Relaxed structures: amorphous SiO2/HfO2 with an oxide layer of 75% Cs and 25% Ba

Each slab has the added oxide between SiO2 below and HfO2 above. Learned potentials melted, quenched and relaxed it. DFT then relaxed only its middle, for up to 12 steps.

A slab (Ba2Cs6Hf24O101Si24), relaxed in r2SCAN:
157
Lattice="10.5 0 0 0 10.5 0 0 0 30" pbc="T T F"
O 6.931 1.698 5.047
O 6.355 4.455 5.277
O 7.755 9.486 5.271
O 8.863 3.273 5.396
O 6.727 7.056 5.546
O 9.401 7.14 5.634
Si 7.271 3.165 5.691
Si 6.895 0.259 5.848
O 0.881 2.665 5.884
Si 8.002 7.991 5.933
O 5.298 10.439 5.851
O 4.234 6.1 5.961
Si 5.842 5.8 6.092
O 1.516 6.285 6.1
O 3.029 1.208 6.469
Si 10.006 3.238 6.533
O 3.01 3.944 6.491
Si 10.464 6.344 6.64
Si 2.876 5.554 6.685
Si 2.219 2.569 6.803
O 10.113 4.796 6.979
Si 4.367 0.51 7.054
O 7.133 3.147 7.304
O 7.339 0.576 7.407
O 8.03 8.326 7.517
O 6.109 5.636 7.679
O 9.803 2.257 7.852
O 5.075 1.674 7.957
O 4.183 9.731 8.016
O 10.271 7.116 8.064
Si 6.678 1.872 8.174
O 2.779 5.827 8.284
O 1.797 2.549 8.383
Cs 0.996 9.893 8.368
Si 8.895 7.682 8.722
Si 0.332 2.553 9.067
Si 6.375 6.264 9.148
O 5.683 7.735 9.065
O 7.984 6.475 9.309
Si 4.575 8.84 9.377
O 7.304 2.07 9.634
O 10.475 3.978 9.739
Si 2.46 6.498 9.773
O 3.192 7.993 9.765
O 9.185 8.82 9.81
O 0.321 1.611 10.326
O 5.749 5.34 10.287
O 0.944 6.794 10.343
O 5.081 9.832 10.547
O 2.952 5.473 10.897
Si 7.6 2.229 11.248
Si 0.026 3.344 11.273
Si 8.901 8.777 11.467
O 1.663 3.175 11.715
Si 0.148 6.404 11.75
O 7.278 8.862 11.693
O 9.122 2.598 11.782
O 6.855 3.534 11.784
Si 5.672 4.638 11.795
O 9.248 7.184 11.811
O 6.944 0.904 11.869
O 4.325 3.644 11.881
Si 6.102 9.991 11.921
Si 2.85 4.262 11.98
O 10.35 4.841 12.067
O 9.816 9.72 12.303
Cs 2.209 9.996 12.298
O 5.805 5.603 13.013
O 1.105 6.943 12.985
O 5.223 9.864 13.218
O 2.562 4.829 13.482
Si 1.636 5.967 14.199
Cs 0.88 2.372 14.482
Cs 8.09 4.236 14.479
Cs 9.039 8.468 14.834
Cs 5.191 7.496 14.904
O 0.435 5.429 15.146
O 2.518 6.746 15.322
O 7.534 1.274 15.832
Ba 4.949 0.844 16.244
O 2.409 1.158 16.388
O 0.051 10.452 16.418
O 10.027 2.902 16.801
O 2.767 9.182 16.832
Hf 1.356 6.272 16.926
Si 1.627 10.389 16.945
Hf 8.953 1.189 17.037
O 10.453 7.594 17.3
O 1.903 4.494 17.819
O 8.335 10.214 18.448
O 4.692 2.179 18.527
O 5.065 10.064 18.546
O 2.168 7.105 18.595
O 1.303 9.998 18.582
Hf 0.096 3.327 18.657
O 4.906 7.596 18.696
O 8.144 7.643 18.715
O 8.652 2.36 18.755
Hf 3.29 8.907 18.839
O 1.658 2.179 18.92
Hf 9.833 8.699 18.894
Hf 3.409 3.598 19.105
O 5.122 4.792 19.229
Hf 6.587 8.753 19.239
O 10.403 5.141 19.477
Ba 7.846 5.091 20.119
Hf 4.983 1.067 20.188
Hf 1.348 0.819 20.35
Hf 8.369 1.063 20.303
Hf 1.36 6.313 20.298
Hf 4.619 6.352 20.301
O 3.191 10.369 20.293
O 10.057 10.335 20.357
O 2.925 5.065 20.488
O 6.712 10.284 20.531
O 10.39 7.712 20.578
O 10.227 2.394 20.716
O 6.69 2.346 20.76
O 3.364 2.403 20.778
O 6.413 7.426 20.754
O 3.096 7.711 20.752
O 1.407 1.168 22.406
O 4.91 1.169 22.406
O 8.405 1.162 22.403
O 1.402 6.417 22.404
O 4.908 6.419 22.401
O 8.411 6.412 22.402
O 1.408 3.693 22.595
O 4.907 3.695 22.592
O 8.407 3.688 22.598
O 1.408 8.943 22.596
O 4.907 8.945 22.593
O 8.409 8.94 22.595
Hf 3.157 2.578 22.887
Hf 6.656 2.575 22.888
Hf 10.158 2.575 22.887
Hf 3.156 7.829 22.885
Hf 6.656 7.827 22.883
Hf 10.157 7.823 22.888
Hf 1.407 5.161 23.986
Hf 4.907 5.162 23.983
Hf 8.407 5.16 23.986
Hf 1.408 10.41 23.988
Hf 4.908 10.411 23.986
Hf 8.407 10.409 23.986
O 3.158 1.203 24.358
O 6.658 1.202 24.362
O 10.155 1.2 24.358
O 3.158 4.012 24.413
O 6.654 4.012 24.413
O 10.159 4.01 24.413
O 3.156 6.453 24.354
O 6.657 6.454 24.354
O 10.155 6.451 24.363
O 3.158 9.261 24.414
O 6.656 9.261 24.41
O 10.158 9.259 24.414

A slab (Ba2Cs6Hf24O101Si24), relaxed in r2SCAN:
157
Lattice="10.5 0 0 0 10.5 0 0 0 31" pbc="T T F"
O 0.493 5.216 5.478
O 2.573 7.153 5.666
O 10.473 7.84 5.921
O 10.097 2.412 6.082
Si 1.056 6.641 6.104
O 5.292 7.533 6.186
O 3.752 9.564 6.218
O 7.954 8.522 6.331
Si 0.107 3.94 6.47
O 7.368 5.939 6.546
Si 3.743 7.962 6.518
O 5.491 1.182 6.685
Si 6.806 7.455 6.801
O 10.063 10.273 6.808
Si 9.496 8.738 6.873
O 2.925 1.389 6.957
Si 4.159 0.345 7.11
O 8.011 1.134 7.218
Si 9.605 1.288 7.19
O 1.523 3.655 7.174
O 6.892 3.44 7.338
O 9.396 4.462 7.408
Si 6.64 1.864 7.616
Si 7.82 4.749 7.571
O 1.114 6.364 7.696
Si 2.595 2.684 7.848
O 3.295 7.754 8.083
O 3.906 3.559 8.167
O 6.683 7.696 8.413
O 9.544 8.254 8.435
O 5.128 5.672 8.635
O 4.412 10.347 8.647
O 10.08 1.79 8.684
Si 2.109 6.927 8.828
O 7.615 5.301 9.09
O 6.284 1.548 9.181
O 2.072 2.208 9.284
Si 4.027 4.717 9.288
Si 6.416 6.373 9.298
O 2.723 5.633 9.552
Si 5.341 0.409 9.845
Si 0.557 2.402 9.776
O 1.203 7.722 9.904
Si 10.174 8.3 9.923
O 0.239 3.912 10.283
O 6.37 9.838 10.508
O 10.371 9.795 10.508
O 4.382 4.087 10.719
O 6.487 6.83 10.841
O 9.171 7.444 10.868
O 4.377 0.887 11.028
O 0.218 1.765 11.296
O 8.444 0.493 11.74
Si 7.798 7.218 11.732
Si 10.041 0.244 11.793
Si 10.456 3.629 11.878
Si 7.113 10.105 11.931
O 8.924 3.651 12.24
O 6.456 4.058 12.178
Si 4.833 4.073 12.314
O 7.499 8.627 12.502
Si 4.622 0.982 12.655
O 8.065 6.076 12.826
O 6.171 0.463 12.915
O 4.431 2.583 12.956
O 0.999 3.958 12.962
Si 7.743 4.447 13.065
O 4.289 5.213 13.249
O 0.117 10.415 13.204
O 3.62 0.14 13.525
Cs 2.73 7.68 13.452
Ba 1.796 1.768 14.077
O 7.674 4.152 14.602
Cs 9.202 8.065 15.157
Ba 5.575 5.622 15.615
Cs 8.394 1.486 15.713
O 5.655 8.031 15.958
O 1.363 1.93 16.445
Cs 0.596 4.961 16.512
O 1.398 7.845 16.498
Cs 3.5 9.766 16.644
O 7.902 9.525 17.311
O 3.976 5.735 17.624
O 7.361 6.371 17.668
Hf 6.509 8.093 17.703
Si 0.79 8.176 17.932
Cs 4.621 2.897 18.017
O 0.411 9.789 18.084
O 9.879 7.402 18.213
Hf 0.994 1.593 18.285
O 9.556 1.359 18.677
O 0.909 3.449 18.956
Hf 8.926 9.833 19.023
O 2.64 0.966 19.193
O 8.293 4.335 19.211
O 1.865 7.706 19.175
O 5.047 7.934 19.201
Hf 3.602 6.458 19.325
Hf 8.581 6.297 19.525
O 7.456 0.781 19.602
O 7.581 8.222 19.564
O 3.12 4.513 19.916
Hf 8.662 2.643 20.081
O 10.363 6.005 20.514
O 9.945 8.949 20.549
Hf 1.04 4.295 20.832
O 4.803 2.332 20.896
O 4.675 10.159 20.865
O 4.907 6.021 20.957
Hf 3.083 0.765 21.069
Hf 6.18 7.841 21.058
Hf 0.906 7.859 21.146
Hf 6.278 0.818 21.191
O 10.148 2.957 21.223
O 7.53 6.407 21.354
Hf 4.239 4.168 21.51
O 7.379 2.523 21.619
O 2.153 6.107 21.636
O 2.093 9.555 21.595
O 2.431 2.786 21.677
O 7.148 9.551 21.709
O 0.793 0.859 23.262
O 6.042 0.862 23.266
O 0.794 4.36 23.258
O 6.042 4.365 23.268
O 0.791 7.859 23.259
O 6.042 7.862 23.269
O 3.322 0.858 23.465
O 8.572 0.858 23.452
O 3.324 4.357 23.462
O 8.573 4.358 23.453
O 3.323 7.86 23.464
O 8.569 7.856 23.46
Hf 2.21 2.608 23.747
Hf 7.457 2.607 23.743
Hf 2.21 6.108 23.744
Hf 2.209 9.607 23.747
Hf 7.457 9.608 23.746
Hf 7.455 6.106 23.751
Hf 10.043 0.856 24.844
Hf 10.045 4.355 24.843
Hf 10.046 7.854 24.845
Hf 4.796 0.858 24.853
Hf 4.795 4.358 24.855
Hf 4.795 7.858 24.855
O 0.841 2.611 25.218
O 6.092 2.611 25.22
O 0.841 6.105 25.215
O 6.092 6.109 25.23
O 0.842 9.604 25.218
O 6.094 9.611 25.224
O 3.65 2.608 25.279
O 8.899 2.606 25.267
O 3.649 6.109 25.274
O 8.9 6.104 25.273
O 3.651 9.609 25.278
O 8.901 9.609 25.268

A slab (Ba2Cs6Hf24O101Si24), relaxed in r2SCAN:
157
Lattice="10.5 0 0 0 10.5 0 0 0 30" pbc="T T F"
O 1.396 0.926 5.113
O 4.021 1.155 5.155
O 2.792 8.955 5.16
O 6.609 2.054 5.308
O 0.823 3.657 5.418
Si 2.76 0.124 5.573
O 9.337 1.757 5.56
O 4.261 6.503 5.61
O 4.731 3.863 5.683
Si 0.438 2.083 5.803
Si 5.057 2.26 5.841
O 1.676 6.366 6.007
Si 2.963 7.455 5.99
O 9.622 5.495 6.22
Si 7.914 2.068 6.313
Si 0.707 5.04 6.357
Si 5.08 5.308 6.408
O 6.716 5.609 6.421
O 8.079 3.522 7.018
Si 8.201 5.135 6.99
O 2.84 0.066 7.192
O 0.707 1.94 7.385
O 7.493 1.018 7.504
O 5.08 1.998 7.454
O 3.342 8.028 7.468
O 5.368 9.921 7.767
O 1.086 4.467 7.869
O 4.499 5.243 7.937
Si 3.788 9.513 7.961
Si 6.01 0.874 8.183
O 8.447 5.785 8.447
Si 0.792 3.009 8.588
O 9.953 2.442 9.362
Si 4.539 5.688 9.518
O 3.404 9.676 9.537
O 9.564 7.656 9.582
O 6.009 1.159 9.757
O 1.824 3.258 9.826
Si 9.252 6.079 9.792
O 10.498 10.221 9.867
O 3.011 5.574 10.028
O 5.164 7.148 9.967
O 0.168 5.379 10.197
O 5.592 4.687 10.275
Si 9.941 1.178 10.385
Si 10.384 8.716 10.479
Si 1.713 4.739 10.602
O 1.427 8.24 10.635
O 8.431 0.734 10.709
Si 7.058 1.517 10.934
O 7.472 3.076 10.913
Si 2.699 9.221 10.924
O 8.162 5.617 10.969
Si 6.902 4.552 11.222
Si 5.268 7.848 11.464
O 6.275 9.115 11.546
O 0.258 1.68 11.681
O 3.747 8.336 11.778
O 9.643 8.483 11.906
O 2.212 10.449 11.856
O 1.711 4.71 12.17
O 6.483 1.078 12.37
O 5.728 6.847 12.63
Si 1.152 0.829 12.784
O 6.491 4.501 12.788
Cs 3.973 2.95 13.028
Si 6.459 9.999 12.952
Ba 10.167 5.949 13.101
Si 9.482 9.118 13.424
O 10.489 10.377 13.421
O 7.98 9.731 13.547
Si 6.367 5.853 13.802
O 1.786 1.629 13.955
O 5.361 9.866 14.042
Cs 8.771 2.533 14.283
O 7.875 6.036 14.265
O 9.984 8.048 14.474
Cs 3.207 8.23 14.769
O 5.277 5.791 14.99
Cs 0.445 0.043 16.335
Cs 6.522 0.458 16.547
O 9.955 3.166 16.706
Ba 8.939 5.591 16.756
O 6.701 4.323 17.042
Hf 5.449 6.018 17.099
Cs 3.064 2.99 17.198
O 3.896 7.321 17.441
O 6.823 7.339 17.51
O 1.085 1.398 18.547
Hf 10.162 2.864 18.639
O 5.286 1.988 18.655
O 8.204 1.957 18.706
O 4.957 4.882 18.734
O 1.113 4.286 18.773
O 1.39 9.094 18.849
O 8.494 9.742 18.794
O 4.968 9.789 18.801
Hf 6.667 3.387 18.971
O 8.588 4.48 18.956
Hf 3.384 8.393 19.176
Hf 6.687 8.595 19.219
Hf 10.013 8.538 19.491
O 10.456 6.636 19.821
O 5.236 7.5 20.027
O 8.158 7.483 20.029
O 2.851 6.713 20.089
Hf 4.923 0.819 20.335
Hf 1.488 0.61 20.371
O 3.132 1.658 20.445
Hf 1.43 5.276 20.41
Hf 8.307 0.815 20.456
Hf 4.676 5.658 20.544
O 10.129 1.679 20.562
Hf 8.624 5.62 20.553
O 6.663 1.965 20.765
O 6.655 4.742 20.784
O 3.159 9.637 20.854
O 6.714 9.844 20.872
O 3.184 4.389 21.024
O 10.2 9.643 21.008
O 10.171 4.419 21.073
O 1.416 0.408 22.627
O 4.926 0.408 22.629
O 8.416 0.409 22.629
O 1.421 5.66 22.626
O 4.924 5.657 22.628
O 8.418 5.659 22.628
O 1.421 3.128 22.816
O 4.922 3.127 22.818
O 8.425 3.129 22.82
O 1.416 8.38 22.83
O 4.92 8.379 22.827
O 8.414 8.378 22.828
Hf 3.172 4.242 23.104
Hf 6.673 4.245 23.104
Hf 10.172 4.243 23.106
Hf 3.168 9.49 23.111
Hf 6.668 9.495 23.116
Hf 10.165 9.492 23.113
Hf 1.419 1.656 24.21
Hf 4.92 1.656 24.211
Hf 8.42 1.657 24.213
Hf 1.417 6.902 24.216
Hf 4.919 6.903 24.216
Hf 8.415 6.903 24.217
O 3.168 0.356 24.583
O 6.669 0.36 24.592
O 10.166 0.357 24.585
O 3.169 2.798 24.629
O 6.671 2.803 24.631
O 10.173 2.801 24.635
O 3.168 5.603 24.582
O 6.669 5.605 24.586
O 10.169 5.605 24.584
O 3.168 8.046 24.639
O 6.665 8.05 24.645
O 10.164 8.047 24.64

A slab (Ba2Cs6Hf24O101Si24), relaxed in r2SCAN:
157
Lattice="10.5 0 0 0 10.5 0 0 0 30" pbc="T T F"
O 1.267 0.123 5.14
O 0.49 7.967 5.245
O 6.557 0.323 5.335
O 2.345 2.781 5.312
O 9.202 10.196 5.381
O 3.813 0.568 5.452
O 9.549 5.747 5.633
O 5.148 8.707 5.741
Si 0.176 9.542 5.712
Si 2.338 1.19 5.77
O 1.743 5.409 5.797
O 7.135 4.186 5.958
O 4.388 4.452 6.025
Si 0.481 6.482 6.03
Si 5.132 10.328 5.997
O 7.004 6.656 6.054
Si 2.765 4.144 6.167
Si 8.097 5.47 6.334
Si 7.849 10.387 6.265
Si 6.256 7.944 6.672
Si 5.749 4.013 6.849
O 7.51 8.94 6.936
O 0.181 9.492 7.327
O 1.971 1.234 7.353
O 5.652 2.505 7.403
O 7.8 0.941 7.527
O 5.297 0.058 7.623
O 0.517 6.892 7.604
O 2.685 3.723 7.738
O 8.501 5.274 7.909
O 5.387 7.601 8.003
Si 6.307 1.23 8.174
O 5.978 4.854 8.239
Si 0.326 8.301 8.395
Si 2.272 2.344 8.483
Si 7.389 5.131 9.065
O 9.415 8.24 9.201
O 0.922 2.682 9.34
O 3.389 1.884 9.538
Si 5.251 8.126 9.512
O 1.45 8.45 9.535
O 3.9 9.011 9.489
O 6.271 1.457 9.748
O 7.825 3.875 9.94
Cs 2.589 5.594 9.869
O 7.526 6.503 9.907
O 6.451 9.1 9.964
Si 8.781 7.42 10.455
Si 2.655 8.947 10.496
O 5.006 6.96 10.643
Si 0.559 2.858 10.942
Si 3.092 1.353 11.065
O 9.962 6.546 11.069
O 2.394 10.41 11.058
O 9.536 2.357 11.23
Si 6.135 1.48 11.37
Si 8.264 3.399 11.434
O 0.615 4.385 11.413
O 8.198 8.37 11.644
Si 6.821 9.206 11.569
O 1.868 2.213 11.673
O 4.546 1.453 11.771
O 2.984 7.981 11.754
O 6.993 0.249 11.942
O 6.896 2.748 12
Si 4.524 7.477 12.184
Si 10.155 5.442 12.297
O 8.704 4.628 12.355
O 5.533 8.733 12.409
O 4.577 6.441 13.343
O 0.237 5.943 13.621
Cs 2.807 3.95 13.872
Cs 0.566 8.948 14.244
Si 4.637 6.496 15.15
O 1.381 2.3 15.296
O 4.82 4.954 15.498
O 3.238 7.203 15.506
O 5.881 7.391 15.603
Cs 7.994 5.248 15.709
O 8.302 8.34 16.213
O 2.816 10.21 16.215
Cs 0.997 5.232 16.745
Cs 5.869 0.951 16.825
Hf 1.573 1.163 16.781
O 0.896 8.186 16.922
O 10.289 0.357 16.981
Hf 2.845 8.415 17.22
Hf 6.686 7.94 17.458
Hf 9.647 8.991 17.592
O 4.87 8.874 17.902
Ba 4.657 4.436 18.111
O 2.021 2.487 18.264
O 6.605 6.151 18.33
O 9.258 6.991 18.304
O 7.638 9.525 18.319
O 3.041 6.601 18.427
O 7.196 2.675 18.733
O 2.521 9.517 18.959
Ba 9.681 2.633 19.347
O 4.515 2.307 19.457
O 0.768 5.106 19.615
O 9.895 9.574 19.579
Hf 4.502 9.363 19.943
Hf 9.854 6.447 20.045
O 5.97 0.229 20.168
Hf 2.655 2.346 20.2
O 6.11 8.088 20.177
Hf 2.373 6.192 20.275
Hf 7.773 9.634 20.32
O 0.924 1.199 20.403
Hf 6.325 2.323 20.376
Hf 6.814 6.065 20.414
Hf 1.241 9.751 20.492
O 5.857 4.41 20.55
O 8.569 4.923 20.622
O 0.897 7.622 20.565
O 3.102 4.33 20.78
O 3.334 0.506 20.903
O 8.317 1.003 20.894
O 8.471 7.724 20.93
O 3.475 7.885 20.92
O 2.004 2.605 22.5
O 7.25 2.61 22.505
O 1.996 6.108 22.504
O 7.247 6.104 22.49
O 1.997 9.599 22.506
O 7.25 9.6 22.499
O 4.528 2.603 22.699
O 9.777 2.607 22.693
O 4.521 6.104 22.692
O 9.775 6.107 22.703
O 4.525 9.602 22.693
O 9.776 9.608 22.706
Hf 3.413 0.853 22.985
Hf 8.664 0.857 22.989
Hf 3.412 4.353 22.983
Hf 8.661 4.357 22.984
Hf 3.407 7.854 22.987
Hf 8.663 7.856 22.984
Hf 0.748 2.606 24.082
Hf 5.996 2.604 24.088
Hf 0.746 6.106 24.091
Hf 5.998 6.103 24.075
Hf 0.748 9.605 24.093
Hf 5.996 9.601 24.081
O 2.041 0.856 24.456
O 4.85 0.852 24.512
O 7.289 0.853 24.456
O 10.101 0.862 24.517
O 2.041 4.357 24.455
O 4.85 4.355 24.509
O 7.29 4.361 24.456
O 10.099 4.354 24.512
O 2.04 7.856 24.465
O 4.849 7.854 24.508
O 7.289 7.85 24.451
O 10.098 7.857 24.518

A slab (Ba2Cs6Hf24O101Si24), relaxed in r2SCAN:
157
Lattice="10.5 0 0 0 10.5 0 0 0 30" pbc="T T F"
O 7.506 3.908 5.131
O 5.923 6.235 5.321
O 10.264 2.8 5.409
Si 8.931 3.667 5.918
Si 6.281 4.722 5.893
O 1.143 0.468 6.039
O 2.437 2.69 6.045
O 4.933 3.802 5.965
O 3.517 6.931 5.95
O 5.306 8.948 5.963
O 9.44 5.187 6.228
Si 5.055 7.336 6.187
O 4.754 1.205 6.257
Si 0.943 2.064 6.324
O 1.452 8.335 6.445
Si 3.985 2.627 6.594
O 1.377 5.684 6.77
Si 4.836 10.209 6.922
Si 2.263 7.018 6.953
Si 1.723 9.815 7.024
O 8.547 2.899 7.301
O 3.308 9.922 7.349
O 6.855 5.044 7.382
Si 10.419 5.594 7.449
O 5.298 7.05 7.774
O 0.447 2.175 7.894
O 3.798 2.827 8.198
O 10.167 6.987 8.225
O 5.816 10.239 8.227
Si 6.586 6.3 8.366
O 7.691 7.498 8.431
O 1.031 9.946 8.446
Si 9.658 3 8.479
O 2.628 7.058 8.534
O 10.247 4.505 8.631
Si 9.083 7.674 9.227
O 9.539 9.17 9.643
Si 5.11 10.182 9.703
Si 3.746 2.512 9.795
O 3.865 9.135 9.797
O 9.188 2.461 9.911
O 6.485 5.708 9.871
Si 2.98 7.783 9.931
Si 0.605 9.515 9.929
O 4.761 1.245 10.059
O 3.962 3.981 10.426
O 2.368 2.003 10.5
O 1.5 8.249 10.469
O 6.233 9.52 10.625
O 9.042 6.972 10.668
O 3.682 6.652 10.833
O 0.769 0.117 11.092
Si 8.389 2.414 11.338
O 7.51 3.78 11.367
Si 6.761 5.22 11.402
O 7.614 1.024 11.459
Cs 0.398 4.947 11.623
Si 3.873 5.173 11.554
Si 1.988 1.006 11.737
Si 6.97 10.11 11.926
O 5.365 5.09 12.186
Si 8.65 7.425 12.226
O 3.224 0.123 12.292
O 7.436 6.322 12.379
O 8.026 8.952 12.355
O 9.379 2.457 12.595
O 2.857 5.062 12.736
O 1.334 1.795 12.996
O 5.873 10.385 13.055
O 9.793 7.168 13.242
Si 4.323 0.26 13.6
Si 10.466 2.254 13.792
O 4.262 1.76 14.106
Cs 1.159 8.956 14.236
Cs 5.414 7.183 14.438
O 0.21 3.628 14.572
O 4.031 9.619 14.677
O 10.08 1.248 15.011
Ba 3.049 3.863 14.964
Cs 6.584 1.49 16.006
Cs 9.938 6.237 16.17
Cs 2.601 0.836 16.513
Hf 10.206 2.691 16.586
O 4.75 3.663 16.76
O 1.317 3.722 17.014
O 8.486 3.43 17.058
O 1.716 8.253 17.071
Ba 4.779 8.787 18.044
O 0.065 1.957 18.387
O 6.876 7.52 18.59
Hf 4.735 3.812 18.651
O 9.847 7.449 18.735
O 6.892 10.213 18.666
O 2.992 5.002 18.772
O 6.506 4.961 18.752
Hf 1.093 8.753 18.792
O 9.948 9.995 18.755
O 2.743 10.036 18.867
O 10.013 4.617 18.989
O 3.275 2.382 19.107
O 6.214 2.443 19.125
Hf 1.406 3.58 19.127
Hf 8.066 3.687 19.073
Hf 8.305 8.741 19.258
O 4.663 7.352 20.114
O 1.452 7.303 20.16
Hf 6.665 0.856 20.268
Hf 10.114 0.915 20.259
O 8.445 2.101 20.253
Hf 10.027 6.162 20.32
Hf 6.486 6.33 20.268
Hf 2.882 0.813 20.363
Hf 3.108 6.151 20.416
O 1.224 2.139 20.591
O 4.801 0.089 20.714
O 4.789 4.832 20.786
O 1.301 4.859 20.811
O 8.209 4.893 20.754
O 8.268 7.393 20.752
O 1.186 10.083 20.832
O 8.312 10.118 20.842
O 3.025 0.803 22.471
O 6.526 0.807 22.471
O 10.026 0.802 22.472
O 3.024 6.051 22.455
O 6.522 6.055 22.454
O 10.028 6.051 22.458
O 3.025 3.521 22.656
O 6.527 3.526 22.658
O 10.029 3.521 22.654
O 3.024 8.776 22.663
O 6.526 8.78 22.666
O 10.024 8.776 22.662
Hf 1.277 4.638 22.937
Hf 4.775 4.637 22.937
Hf 8.279 4.638 22.935
Hf 1.275 9.89 22.954
Hf 4.775 9.89 22.953
Hf 8.276 9.891 22.956
Hf 3.024 7.297 24.044
Hf 6.524 7.298 24.044
Hf 10.025 7.299 24.046
Hf 3.026 2.053 24.053
Hf 6.527 2.055 24.053
Hf 10.028 2.055 24.053
O 1.279 0.756 24.43
O 4.777 0.756 24.429
O 8.276 0.758 24.43
O 1.278 6.002 24.414
O 4.774 6 24.412
O 8.274 6.003 24.408
O 1.276 3.2 24.472
O 4.775 3.199 24.47
O 8.279 3.2 24.468
O 1.273 8.443 24.476
O 4.773 8.442 24.474
O 8.276 8.444 24.477

A slab (Ba2Cs6Hf24O101Si24), relaxed in r2SCAN:
157
Lattice="10.5 0 0 0 10.5 0 0 0 30" pbc="T T F"
O 0.204 5.249 5.117
O 2.096 7.242 5.25
O 9.776 2.42 5.372
O 7.091 1.838 5.518
O 10 7.893 5.473
O 7.37 8.236 5.456
O 4.869 7.239 5.586
O 8.949 10.359 5.581
Si 0.604 6.722 5.738
Si 8.625 1.405 6.004
Si 10.411 3.842 5.954
O 4.255 3.054 6.122
Si 3.409 7.758 6.095
Si 8.78 8.806 6.054
O 3.461 9.398 6.12
Si 6.324 7.329 6.308
Si 5.748 2.313 6.405
O 1.421 3.504 6.537
O 7.015 5.874 6.497
O 5.224 0.851 6.926
O 9.135 4.276 6.867
Si 2.862 2.906 7.044
O 2.651 1.291 7.113
Si 3.783 0.12 7.151
O 6.499 3.457 7.277
Si 7.624 4.631 7.321
O 0.657 6.54 7.355
O 8.755 1.414 7.647
O 3.221 7.095 7.573
O 8.639 8.682 7.703
O 6.136 8.044 7.772
Si 1.826 6.92 8.397
O 3.176 3.6 8.502
O 3.758 9.966 8.612
Si 7.291 8.768 8.662
O 7.843 4.937 8.885
O 7.026 10.352 8.91
Si 8.165 1.031 9.092
O 1.575 8.361 9.075
O 1.918 5.713 9.466
O 7.498 2.381 9.725
Si 2.308 4.182 9.749
Si 2.783 9.268 9.687
O 9.356 0.466 10.046
O 1.113 3.108 10.14
O 7.392 8.151 10.12
Si 7.749 3.963 10.204
O 2.133 0.052 10.412
O 3.602 8.344 10.707
O 9.188 3.971 10.931
Cs 4.984 1.632 11.121
O 2.906 4.064 11.31
O 6.676 4.299 11.367
Si 9.439 0.234 11.666
Si 1.61 3.111 11.729
Si 7.191 8.56 11.697
Si 1.882 0.12 12.009
O 5.68 9.112 12.016
O 8.151 9.853 12.058
O 0.352 10.078 12.184
O 9.375 1.691 12.339
Si 4.13 8.55 12.276
O 2.025 1.7 12.379
Si 9.423 3.305 12.392
O 7.729 7.265 12.409
O 0.484 3.736 12.723
O 3.109 9.859 12.734
Si 6.68 4.136 13.081
O 3.943 7.392 13.27
O 8.305 3.758 13.425
O 5.698 2.989 13.489
Cs 1.227 6.74 13.717
O 6.519 5.54 13.862
Si 7.559 6.841 14.006
O 8.989 6.384 14.56
O 6.945 8.065 14.806
Cs 6.626 0.475 14.904
O 9.87 0.102 15.74
Cs 4.729 6.777 16.14
Cs 3.261 3.184 16.189
Ba 9.263 4.588 16.419
Ba 9.043 8.2 16.495
O 1.452 6.061 16.609
Hf 9.368 1.163 17.209
O 7.742 2.489 17.189
O 0.389 2.597 17.151
Cs 2.107 9.594 17.414
O 7.5 6.16 17.485
O 7.866 10.158 17.604
Hf 1.447 6.099 18.512
O 2.818 1.514 18.562
O 0.073 7.652 18.649
O 5.41 0.917 18.732
O 5.346 4.347 18.725
O 0 4.589 18.836
O 0.013 0.777 18.859
Hf 6.601 2.642 18.869
Hf 1.284 2.67 19.047
O 2.565 4.361 18.957
O 5.863 8.008 19.037
Hf 6.72 5.976 19.207
O 3.071 7.066 19.2
Hf 6.756 9.903 19.23
O 7.741 4.114 19.675
O 7.761 1.311 19.854
O 3.121 9.673 20.172
Hf 3.917 0.978 20.278
O 8.392 9.371 20.264
Hf 4.059 4.224 20.399
O 8.327 6.45 20.353
Hf 9.802 7.917 20.45
Hf 4.279 8.07 20.413
Hf 9.507 0.657 20.548
Hf 9.463 4.64 20.502
O 2.77 2.63 20.805
O 5.38 2.686 20.783
O 10.427 2.67 20.785
O 5.202 6.063 20.867
O 0.359 6.159 20.965
O 0.294 9.623 21.019
O 5.542 9.782 20.957
O 4.276 0.911 22.589
O 9.527 0.912 22.587
O 4.276 4.411 22.59
O 9.527 4.41 22.585
O 4.276 7.91 22.586
O 9.525 7.916 22.587
O 1.555 0.915 22.782
O 6.805 0.908 22.787
O 1.555 4.414 22.784
O 6.803 4.407 22.784
O 1.554 7.916 22.779
O 6.804 7.912 22.785
Hf 0.44 2.664 23.07
Hf 5.689 2.658 23.073
Hf 0.44 6.166 23.067
Hf 5.69 6.16 23.072
Hf 0.437 9.665 23.068
Hf 5.689 9.661 23.073
Hf 3.024 0.912 24.173
Hf 8.277 0.91 24.175
Hf 3.026 4.413 24.175
Hf 8.277 4.409 24.171
Hf 3.024 7.914 24.17
Hf 8.276 7.913 24.173
O 4.321 2.661 24.547
O 9.572 2.664 24.543
O 4.322 6.165 24.546
O 9.573 6.165 24.54
O 4.315 9.661 24.541
O 9.568 9.665 24.543
O 1.879 2.665 24.599
O 7.13 2.661 24.6
O 1.88 6.165 24.594
O 7.132 6.159 24.596
O 1.873 9.665 24.598
O 7.125 9.661 24.606
